Relaxed surfaces of TiCr2O5 (C2/c)

Miller indices refer to the conventional cell with roughly a = 9.9 Å, b = 5.0 Å, c = 6.9 Å, beta = 111.2°. A slab's termination, or an adsorbate's site, needn't be the most stable one. Unless it was free, the lattice is the bulk crystal's, which may come from another functional.

A (10-1) slab (16 Cr, 40 O and 8 Ti atoms), relaxed in r2SCAN+U:
64
Lattice="5.0285 0 0 0 9.7491 0 0 0 28.0117" pbc="T T F"
O 4.056 8.909 7.405
O 1.697 0.359 8.075
O 0.857 5.173 8.196
Cr 2.541 8.34 8.416
O 4.273 1.736 8.637
Cr 0.146 3.343 8.649
O 3.288 6.515 8.675
Ti 5.024 9.593 8.677
O 1.917 3.098 9.082
Ti 2.377 4.987 9.243
O 0.808 7.908 9.19
Cr 2.586 1.326 9.523
Cr 4.972 6.274 9.584
O 4.197 4.371 9.92
O 3.355 9.258 9.89
O 1.023 0.637 10.656
O 1.501 5.524 10.753
O 3.362 1.718 11.372
O 4.177 6.597 11.443
Cr 2.572 9.585 11.712
Cr 4.963 4.729 11.791
O 0.762 3.023 12.06
O 1.76 7.89 12.131
Ti 0.061 1.223 12.154
Ti 2.555 6.209 12.524
O 3.252 4.417 12.591
O 4.285 9.29 12.562
Cr 2.482 2.69 12.893
Cr 0.042 7.6 12.96
O 1.709 0.827 13.221
O 0.806 5.705 13.291
O 4.046 1.926 13.962
O 3.497 6.804 14.05
O 1.708 3.025 14.72
O 0.806 7.904 14.79
Cr 2.473 1.131 15.052
Cr 0.032 6.04 15.119
O 4.291 4.314 15.421
Ti 4.988 2.522 15.488
O 3.258 9.19 15.45
O 0.754 0.84 15.88
Ti 2.454 7.507 15.858
O 1.753 5.707 15.952
Cr 2.58 4.001 16.22
Cr 4.971 8.895 16.3
O 3.366 2.133 16.569
O 4.18 7.013 16.64
O 1.014 3.206 17.259
O 1.491 8.094 17.356
O 3.346 4.359 18.092
O 4.188 9.222 18.122
Cr 2.571 2.457 18.427
Cr 4.957 7.405 18.489
O 1.706 0.822 18.822
Ti 0.137 3.743 18.769
O 0.597 5.633 18.929
O 4.254 2.216 19.337
Ti 2.519 8.887 19.334
Cr 2.368 5.388 19.362
O 3.27 6.994 19.374
Cr 5.002 0.391 19.596
O 1.657 3.557 19.816
O 0.817 8.372 19.936
O 3.487 9.571 20.606

A (10-1) slab (16 Cr, 40 O and 8 Ti atoms, net moment 0.3 μB), relaxed in r2SCAN+U with the first 26 atoms held:
64
Lattice="5.0285 0 0 0 9.7491 0 0 0 27.2593" pbc="T T F"
O 3.336 1.74 11.43
O 4.207 6.615 11.43
Cr 4.995 4.726 11.742
Cr 2.548 9.6 11.742
O 0.761 3.024 12.108
O 1.754 7.898 12.108
Ti 0 1.285 12.342
Ti 2.514 6.16 12.342
O 3.275 4.422 12.576
O 4.268 9.296 12.576
Cr 2.481 2.719 12.942
Cr 0.034 7.594 12.942
O 1.693 0.831 13.253
O 0.822 5.705 13.253
O 4.057 1.928 14.006
O 3.486 6.803 14.006
O 1.693 3.025 14.758
O 0.822 7.9 14.758
Cr 2.481 1.137 15.07
Cr 0.034 6.011 15.07
O 4.268 4.309 15.436
O 3.275 9.183 15.436
Ti 0 2.571 15.67
Ti 2.514 7.445 15.67
O 0.761 0.832 15.904
O 1.754 5.707 15.904
O 3.569 4.085 7.561
O 4.04 8.96 7.568
O 1.674 0.403 8.157
O 0.821 5.266 8.169
Cr 4.921 3.487 8.501
Cr 2.564 8.377 8.516
O 4.264 1.805 8.793
O 3.284 6.623 8.779
Ti 0.011 9.715 8.835
Ti 2.474 4.861 8.878
O 1.668 3.105 9.177
O 0.84 7.94 9.215
Cr 2.504 1.424 9.602
Cr 5.024 6.301 9.595
O 4.203 4.424 9.965
O 3.321 9.315 9.962
O 0.976 0.643 10.727
O 1.537 5.518 10.719
Cr 2.583 4.008 16.256
Cr 4.96 8.883 16.256
O 3.374 2.135 16.632
O 4.169 7.009 16.631
O 1.031 3.243 17.333
O 1.484 8.117 17.333
O 3.426 4.374 18.07
O 4.117 9.248 18.07
Cr 2.665 2.552 18.517
Cr 4.878 7.426 18.517
Ti 0.167 3.9 18.861
Ti 2.348 8.775 18.86
O 2.006 0.863 19.158
O 0.509 5.737 19.158
Cr 0.078 0.546 19.48
O 4.319 2.342 19.461
Cr 2.436 5.42 19.48
O 3.224 7.217 19.46
O 1.732 3.609 19.865
O 0.783 8.483 19.864

A (11-2) slab (32 Cr, 80 O and 16 Ti atoms), relaxed in r2SCAN+U:
128
Lattice="10.9696 0 0 -4.0747 10.2232 0 0 0 26.5" pbc="T T F"
O 2.14 4.688 7.438
O 0.103 9.8 7.438
O 6.5 1.613 8.049
O 4.463 6.725 8.049
O 4.725 3.924 8.053
O 2.688 9.036 8.053
Cr 6.463 3.552 8.417
Cr 4.426 8.664 8.417
Ti 5.582 0.062 8.547
O 8.492 3.316 8.471
Cr 1.074 3.684 8.468
Ti 3.545 5.173 8.547
O 6.455 8.428 8.471
Cr -0.963 8.796 8.468
O 9.081 0.317 8.669
O 7.044 5.429 8.669
O -0.216 4.92 8.881
O -2.253 10.032 8.881
Ti 8.82 4.992 9.084
Ti 6.782 10.104 9.084
O 0.399 1.906 9.249
O -1.638 7.018 9.249
Cr 7.906 1.649 9.437
Cr 5.869 6.76 9.437
Cr 2.419 1.513 9.555
Cr 0.382 6.625 9.555
O 4.247 1.208 9.682
O 2.21 6.319 9.682
O 2.457 3.506 9.759
O 0.42 8.617 9.759
O 6.606 3.028 10.276
O 4.569 8.14 10.276
O 6.673 0.42 10.412
O 4.636 5.532 10.412
O 8.784 4.918 10.939
O 6.747 10.029 10.939
O 8.997 2.15 11.008
O 6.96 7.262 11.008
Cr 5.338 1.744 11.136
Cr 3.301 6.855 11.136
Cr -0.1 1.87 11.214
Cr -2.138 6.982 11.214
O 1.901 1.507 11.385
O -0.137 6.618 11.385
O 0.415 3.677 11.642
O -1.623 8.788 11.642
Ti 2.346 3.468 11.74
Ti 0.309 8.58 11.74
O 4.193 3.138 11.865
Ti 7.755 3.28 11.877
O 2.156 8.25 11.865
Ti 5.717 8.392 11.877
O 4.718 0.18 12.22
O 2.681 5.292 12.22
Cr 4.731 4.956 12.299
Cr 2.694 10.068 12.299
Cr -0.743 5.001 12.404
Cr -2.78 10.113 12.404
O 6.602 4.653 12.58
O 4.565 9.765 12.58
O 6.785 1.852 12.706
O 4.747 6.964 12.706
O -0.023 1.297 13.158
O -2.061 6.409 13.158
O 8.976 3.768 13.342
O 6.939 8.879 13.342
O 2.168 3.213 13.794
O 0.131 8.324 13.794
O 2.351 0.411 13.92
O 0.313 5.523 13.92
Cr 9.695 0.064 14.096
Cr 7.658 5.175 14.096
Cr 4.221 0.109 14.201
Cr 2.184 5.22 14.201
O 4.235 4.885 14.28
O 2.197 9.996 14.28
Ti 1.198 1.785 14.623
O 4.759 1.926 14.635
Ti -0.839 6.896 14.623
O 2.722 7.038 14.635
Ti 6.607 1.597 14.76
Ti 4.569 6.708 14.76
O 8.538 1.388 14.858
O 6.501 6.5 14.858
O 7.052 3.558 15.115
O 5.015 8.67 15.115
Cr 9.053 3.194 15.286
Cr 7.016 8.306 15.286
Cr 3.615 3.321 15.364
Cr 1.577 8.433 15.364
O -0.044 2.915 15.492
O -2.082 8.026 15.492
O 0.169 0.147 15.561
O -1.869 5.259 15.561
O 2.28 4.645 16.088
O 0.242 9.756 16.088
O 2.347 2.037 16.224
O 0.309 7.148 16.224
O 6.496 1.559 16.741
O 4.458 6.671 16.741
O 4.706 3.857 16.818
O 2.668 8.969 16.818
Cr 6.534 3.552 16.945
Cr 4.496 8.663 16.945
Cr 1.047 3.416 17.063
Cr -0.991 8.528 17.063
O 8.554 3.159 17.251
O 6.516 8.271 17.251
Ti 0.133 0.073 17.416
Ti -1.904 5.184 17.416
O 9.169 0.144 17.619
O 7.131 5.256 17.619
O -0.128 4.747 17.831
O -2.166 9.859 17.831
Cr 7.879 1.38 18.032
O 0.46 1.749 18.029
Ti 3.37 5.003 17.953
Cr 5.841 6.492 18.032
O -1.577 6.861 18.029
Ti 1.333 10.115 17.953
Cr 2.49 1.513 18.083
Cr 0.452 6.625 18.083
O 4.227 1.141 18.447
O 2.19 6.252 18.447
O 2.452 3.452 18.451
O 0.415 8.563 18.451
O 6.812 0.376 19.062
O 4.775 5.488 19.062

A (100) slab (16 Cr, 40 O and 8 Ti atoms), relaxed in r2SCAN+U:
64
Lattice="5.0285 0 0 0 7.135 0 0 0 31.7532" pbc="T T F"
O 3.366 2.224 7.396
O 1.663 5.792 7.396
Cr 4.952 2.903 8.065
Cr 0.076 6.47 8.065
O 0.808 1.155 8.267
O 4.22 4.723 8.267
Ti 2.515 1.816 8.938
Ti 2.514 5.383 8.938
O 3.483 0.049 9.038
O 1.546 3.617 9.038
O 4.235 2.549 9.813
O 0.794 6.117 9.813
Cr 0.047 0.794 10.213
Cr 4.982 4.361 10.213
O 1.768 1.441 10.746
O 3.261 5.008 10.746
O 4.272 0.522 11.901
O 0.756 4.09 11.901
Cr 2.543 1.188 12.465
Cr 2.485 4.756 12.465
O 3.338 2.992 12.849
O 1.691 6.56 12.849
Ti 0.002 0.114 13.617
O 0.971 1.896 13.602
Ti 5.027 3.682 13.617
O 4.058 5.464 13.602
O 3.337 0.796 14.356
O 1.692 4.364 14.356
Cr 2.546 2.6 14.718
Cr 2.482 6.167 14.718
O 4.264 3.271 15.313
O 0.765 6.838 15.313
O 1.75 2.328 16.441
O 3.279 5.896 16.441
Cr 0.032 2.999 17.035
Cr 4.997 6.567 17.035
O 4.206 1.235 17.397
O 0.822 4.803 17.397
Ti 2.512 1.917 18.136
Ti 2.516 5.484 18.136
O 1.544 0.135 18.152
O 3.485 3.703 18.152
O 0.823 2.607 18.905
O 4.205 6.174 18.905
Cr 4.999 0.843 19.288
Cr 0.029 4.411 19.288
O 3.27 1.509 19.852
O 1.758 5.077 19.852
O 0.746 0.59 21.007
O 4.282 4.158 21.007
Cr 2.468 1.237 21.54
Cr 2.561 4.805 21.54
O 1.721 3.049 21.94
O 3.308 6.617 21.94
O 4.06 1.982 22.716
O 0.968 5.549 22.716
Ti 0 0.215 22.815
Ti 0 3.783 22.815
O 1.706 0.876 23.486
O 3.322 4.444 23.486
Cr 2.438 2.696 23.688
Cr 2.59 6.264 23.688
O 0.851 3.374 24.357
O 4.177 6.942 24.357
